Relaxed surfaces of HgSe3Mg2 (P3m1)

Miller indices refer to the conventional cell with roughly a = 4.2 Å, c = 10.4 Å. A slab's termination, or an adsorbate's site, needn't be the most stable one. Unless it was free, the lattice is the bulk crystal's, which may come from another functional.

A (01-14) slab (5 Hg, 10 Mg and 15 Se atoms), relaxed in r2SCAN with the first 6 atoms held:
30
Lattice="4.2699 0 0 0 18.0769 0 0 0 22.9792" pbc="T T F"
Se 0 7.589 11.412
Hg 2.135 3.03 11.469
Mg 2.135 9.043 11.487
Se 0 13.553 11.499
Se 0 1.454 11.568
Mg 2.135 15.024 11.55
Se 0 1.528 7.023
Se 0 13.247 7.093
Se 0 7.507 7.186
Mg 2.135 2.644 7.724
Mg 2.135 8.691 7.717
Hg 2.135 14.525 7.801
Hg 0 0.08 9.198
Se 2.135 4.612 9.307
Mg 0 6.069 9.292
Se 2.135 10.575 9.415
Mg 0 12.033 9.36
Se 2.135 16.535 9.455
Se 2.135 10.645 13.504
Se 2.135 16.559 13.624
Se 2.135 4.583 13.665
Mg 0 12.1 13.674
Mg 0 18.027 13.709
Hg 0 6.21 13.753
Mg 2.135 2.591 15.226
Hg 2.135 8.751 15.295
Mg 2.135 14.669 15.316
Se 0 1.413 15.785
Se 0 13.474 15.813
Se 0 7.504 16.07

A (11-20) slab (5 Hg, 10 Mg and 15 Se atoms), relaxed in r2SCAN:
30
Lattice="7.3957 0 0 0 10.3918 0 0 0 22.8598" pbc="T T F"
Se 4.903 9.431 6.824
Se 7.394 2.724 7.074
Se 2.479 6.032 7.13
Hg 7.074 0.226 7.576
Mg 4.697 7.05 7.637
Mg 2.274 3.606 7.658
Hg 3.833 10.195 9.105
Se 3.818 2.524 9.33
Mg 6.245 3.404 9.259
Se 6.245 5.995 9.332
Mg 1.313 6.798 9.264
Se 1.29 9.375 9.262
Se 0.081 2.641 11.43
Mg 2.576 3.356 11.43
Se 2.529 5.967 11.43
Mg 4.99 6.807 11.43
Se 4.962 9.39 11.43
Hg 0.08 10.348 11.43
Se 3.818 2.524 13.53
Se 6.245 5.995 13.528
Mg 6.245 3.404 13.601
Mg 1.313 6.798 13.595
Se 1.29 9.375 13.598
Hg 3.833 10.195 13.755
Mg 2.274 3.606 15.201
Mg 4.697 7.05 15.223
Hg 7.074 0.226 15.284
Se 2.479 6.032 15.73
Se 7.394 2.724 15.786
Se 4.903 9.431 16.036

A (01-13) slab (5 Hg, 10 Mg and 15 Se atoms), relaxed in r2SCAN with the first 10 atoms held:
30
Lattice="4.2699 0 0 -2.135 15.2005 0 0 0 26.3172" pbc="T T F"
Se 2.135 4.527 11.295
Mg 0 5.956 11.573
Se 2.135 10.421 12.216
Mg 0 11.869 12.473
Se 0 1.129 13.12
Hg 2.135 2.703 13.243
Se 0 7.226 13.823
Mg 2.135 8.655 14.101
Se 0 13.12 14.744
Mg 2.135 14.568 15.001
Se 2.135 5.132 7.13
Mg 0 6.17 7.818
Se 2.135 10.823 7.854
Se 0 1.926 8.563
Hg 0 11.967 8.772
Mg 2.135 3.282 8.917
Se 0 7.798 9.794
Mg 2.135 9.234 9.856
Hg 0 0.159 10.343
Se 0 13.723 10.703
Se 2.135 4.038 15.667
Hg 0 5.665 15.98
Se 2.135 9.951 16.343
Mg 0 11.356 16.651
Mg 2.135 1.864 16.778
Se 0 0.599 17.347
Hg 2.135 7.866 17.911
Se 0 6.527 18.504
Mg 2.135 13.593 18.638
Se 0 12.397 19.004

A (10-10) slab (8 Hg, 16 Mg and 24 Se atoms), relaxed in r2SCAN with the first 20 atoms held:
48
Lattice="8.5398 0 0 0 10.3918 0 0 0 29.1114" pbc="T T F"
Hg 0 0.007 12.09
Hg 4.27 0.007 12.09
Se 0 2.675 12.09
Se 4.27 2.675 12.09
Mg 2.135 3.449 13.323
Mg 6.405 3.449 13.323
Se 2.135 6.032 13.323
Se 6.405 6.032 13.323
Mg 0 6.835 14.556
Mg 4.27 6.835 14.556
Se 0 9.412 14.556
Se 4.27 9.412 14.556
Hg 2.135 0.007 15.788
Hg 6.405 0.007 15.788
Se 2.135 2.675 15.788
Se 6.405 2.675 15.788
Mg 0 3.449 17.021
Mg 4.27 3.449 17.021
Se 0 6.032 17.021
Se 4.27 6.032 17.021
Se 0 9.462 6.93
Hg 1.567 0.835 7.901
Hg 6.973 0.835 7.901
Se 2.162 3.178 8.283
Se 6.378 3.178 8.283
Mg 0 8.597 9.316
Mg 0 3.644 9.64
Se 4.27 6.162 9.577
Mg 4.27 3.643 9.688
Se 0 6.181 9.869
Se 2.108 9.51 10.597
Se 6.432 9.51 10.597
Mg 2.281 6.876 10.908
Mg 6.259 6.876 10.908
Mg 2.137 6.922 18.246
Mg 6.403 6.922 18.246
Se 2.425 9.527 18.334
Se 6.115 9.527 18.334
Hg 0 9.845 18.676
Se 0 2.524 19.439
Se 4.27 2.731 19.53
Mg 2.034 3.846 20.144
Mg 6.506 3.846 20.144
Hg 4.27 0.391 20.612
Se 2.026 6.23 20.685
Se 6.514 6.23 20.685
Mg 4.27 7.195 21.298
Se 4.27 9.343 22.56
